Relaxed surfaces of S12TeMg13 (C2/m)

Miller indices refer to the conventional cell with roughly a = 12.3 Å, b = 3.7 Å, c = 43.0 Å, beta = 105.1°. A slab's termination, or an adsorbate's site, needn't be the most stable one. Unless it was free, the lattice is the bulk crystal's, which may come from another functional.

A (001) slab (52 Mg, 48 S and 4 Te atoms), relaxed in r2SCAN with the first 84 atoms held:
104
Lattice="6.4425 0 0 2.1526 7.1302 0 0 0 55.7114" pbc="T T F"
Mg 6.278 0.05 11.706
Mg 7.355 3.615 11.706
S 5.322 2.283 12.402
S 6.398 5.848 12.402
Mg 3.175 0.987 13.265
Mg 4.251 4.552 13.265
S 2.104 3.255 14.037
S 3.18 6.82 14.037
Mg 6.414 1.954 14.78
Mg 7.49 5.519 14.78
S 4.259 0.659 15.56
S 5.335 4.224 15.56
Mg 3.171 2.933 16.356
Mg 4.247 6.498 16.356
S 1.027 1.635 17.141
S 2.103 5.2 17.141
Mg 5.325 0.337 17.912
Mg 6.401 3.902 17.912
S 4.25 2.607 18.686
S 5.327 6.172 18.686
Mg 2.098 1.312 19.472
Mg 3.174 4.877 19.472
S 6.391 0.015 20.254
S 7.468 3.581 20.254
Mg 5.319 2.284 21.03
Mg 6.395 5.849 21.03
S 3.169 0.988 21.808
S 4.246 4.553 21.808
Mg 2.095 3.258 22.59
Mg 3.171 6.823 22.59
S 6.388 1.961 23.37
S 7.465 5.527 23.37
Mg 4.239 0.665 24.149
Mg 5.315 4.23 24.149
S 3.166 2.934 24.928
S 4.242 6.499 24.928
Mg 1.016 1.638 25.708
Mg 2.092 5.204 25.708
S 5.309 0.342 26.488
S 6.385 3.907 26.488
Mg 4.235 2.611 27.267
Mg 5.312 6.176 27.267
S 2.086 1.315 28.047
S 3.162 4.88 28.047
Mg 6.378 0.019 28.827
Mg 7.455 3.584 28.827
S 5.305 2.288 29.606
S 6.382 5.853 29.606
Mg 3.156 0.992 30.386
Mg 4.232 4.557 30.386
S 2.082 3.261 31.165
S 3.159 6.827 31.165
Mg 6.375 1.965 31.945
Mg 7.451 5.53 31.945
S 4.226 0.669 32.724
S 5.302 4.234 32.724
Mg 3.152 2.938 33.504
Mg 4.229 6.503 33.504
S 1.002 1.642 34.284
S 2.079 5.208 34.284
Mg 5.295 0.346 35.063
Mg 6.372 3.911 35.063
S 4.222 2.615 35.842
S 5.299 6.18 35.842
Mg 2.073 1.319 36.622
Mg 3.149 4.884 36.622
S 6.365 0.023 37.404
S 7.441 3.589 37.404
Mg 5.291 2.293 38.182
Mg 6.368 5.858 38.182
S 3.143 0.996 38.958
S 4.219 4.561 38.958
Mg 2.07 3.265 39.74
Mg 3.147 6.83 39.74
S 6.36 1.97 40.526
S 7.437 5.535 40.526
Mg 4.209 0.674 41.3
Mg 5.285 4.239 41.3
S 3.141 2.942 42.071
S 4.218 6.507 42.071
Mg 0.997 1.644 42.856
Mg 2.073 5.209 42.856
S 5.275 0.352 43.653
S 6.352 3.917 43.653
Te 3.666 6.577 6.513
Mg 0.555 1.475 8.084
Mg 1.822 5.383 8.193
S 6.346 3.828 8.546
Mg 5.161 6.122 8.799
S 5.109 0.296 9.153
Mg 4.588 2.531 9.978
Te 3.275 4.874 10.538
Te 2.034 1.355 10.563
Mg 4.266 2.614 44.401
Mg 5.305 6.161 44.489
S 2.07 1.296 45.218
S 3.108 4.931 45.273
Mg 6.287 0.023 45.847
Mg 1.113 3.586 46.284
S 5.448 2.225 46.655
S 6.267 5.92 46.901
Mg 3.382 1.141 47.392
Mg 4.4 4.31 47.422
Te 2.332 3.216 48.844

A (001) slab (26 Mg, 24 S and 2 Te atoms), relaxed in r2SCAN with the first 41 atoms held:
52
Lattice="3.724 0 0 -1.862 6.1676 0 0 0 54.8304" pbc="T T F"
S 0 4.435 11.521
Mg 1.862 2.754 12.384
S 0 1.073 13.156
Mg 0 5.576 13.899
S 1.862 3.886 14.679
Mg 0 2.188 15.475
S 1.862 0.51 16.26
Mg 1.862 5 17.031
S 0 3.315 17.805
Mg 1.862 1.629 18.591
S 1.862 6.114 19.373
Mg 0 4.432 20.149
S 1.862 2.749 20.927
Mg 0 1.064 21.709
S 0 5.549 22.489
Mg 1.862 3.866 23.268
S 0 2.182 24.047
Mg 1.862 0.499 24.827
S 1.862 4.983 25.607
Mg 0 3.3 26.386
S 1.862 1.617 27.166
Mg 1.862 6.101 27.946
S 0 4.417 28.725
Mg 1.862 2.734 29.505
S 0 1.051 30.284
Mg 0 5.535 31.064
S 1.862 3.852 31.843
Mg 0 2.169 32.623
S 1.862 0.485 33.403
Mg 1.862 4.969 34.182
S 0 3.286 34.961
Mg 1.862 1.603 35.741
S 1.862 6.086 36.523
Mg 0 4.403 37.301
S 1.862 2.721 38.077
Mg 0 1.038 38.859
S 0 5.519 39.645
Mg 1.862 3.834 40.419
S 0 2.157 41.19
Mg 1.862 0.479 41.975
S 1.862 4.948 42.772
Mg 1.863 0.272 7.164
S 1.864 4.963 8.173
Mg 0.001 3.631 9.086
Te 1.862 1.648 9.691
Mg 1.862 5.978 10.745
Mg 0 3.292 43.559
S 1.862 1.566 44.307
Mg 1.863 6.059 45.171
S 0.001 4.382 45.874
Mg 1.863 2.821 46.507
Te 0.002 0.956 47.899

A (001) slab (26 Mg, 24 S and 2 Te atoms), relaxed in r2SCAN with the first 41 atoms held:
52
Lattice="3.724 0 0 -1.862 6.1676 0 0 0 54.8304" pbc="T T F"
S 0 4.435 11.521
Mg 1.862 2.754 12.384
S 0 1.073 13.156
Mg 0 5.576 13.899
S 1.862 3.886 14.679
Mg 0 2.188 15.475
S 1.862 0.51 16.26
Mg 1.862 5 17.031
S 0 3.315 17.805
Mg 1.862 1.629 18.591
S 1.862 6.114 19.373
Mg 0 4.432 20.149
S 1.862 2.749 20.927
Mg 0 1.064 21.709
S 0 5.549 22.489
Mg 1.862 3.866 23.268
S 0 2.182 24.047
Mg 1.862 0.499 24.827
S 1.862 4.983 25.607
Mg 0 3.3 26.386
S 1.862 1.617 27.166
Mg 1.862 6.101 27.946
S 0 4.417 28.725
Mg 1.862 2.734 29.505
S 0 1.051 30.284
Mg 0 5.535 31.064
S 1.862 3.852 31.843
Mg 0 2.169 32.623
S 1.862 0.485 33.403
Mg 1.862 4.969 34.182
S 0 3.286 34.961
Mg 1.862 1.603 35.741
S 1.862 6.086 36.523
Mg 0 4.403 37.301
S 1.862 2.721 38.077
Mg 0 1.038 38.859
S 0 5.519 39.645
Mg 1.862 3.834 40.419
S 0 2.157 41.19
Mg 1.862 0.479 41.975
S 1.862 4.948 42.772
Mg 1.862 0.267 7.157
S 1.862 4.965 8.173
Mg 0 3.632 9.087
Te 1.862 1.647 9.684
Mg 1.862 5.977 10.745
Mg 0 3.299 43.556
S 1.862 1.561 44.31
Mg 1.862 6.072 45.184
S 0 4.386 45.861
Mg 1.862 2.836 46.486
Te 0 1.027 47.948
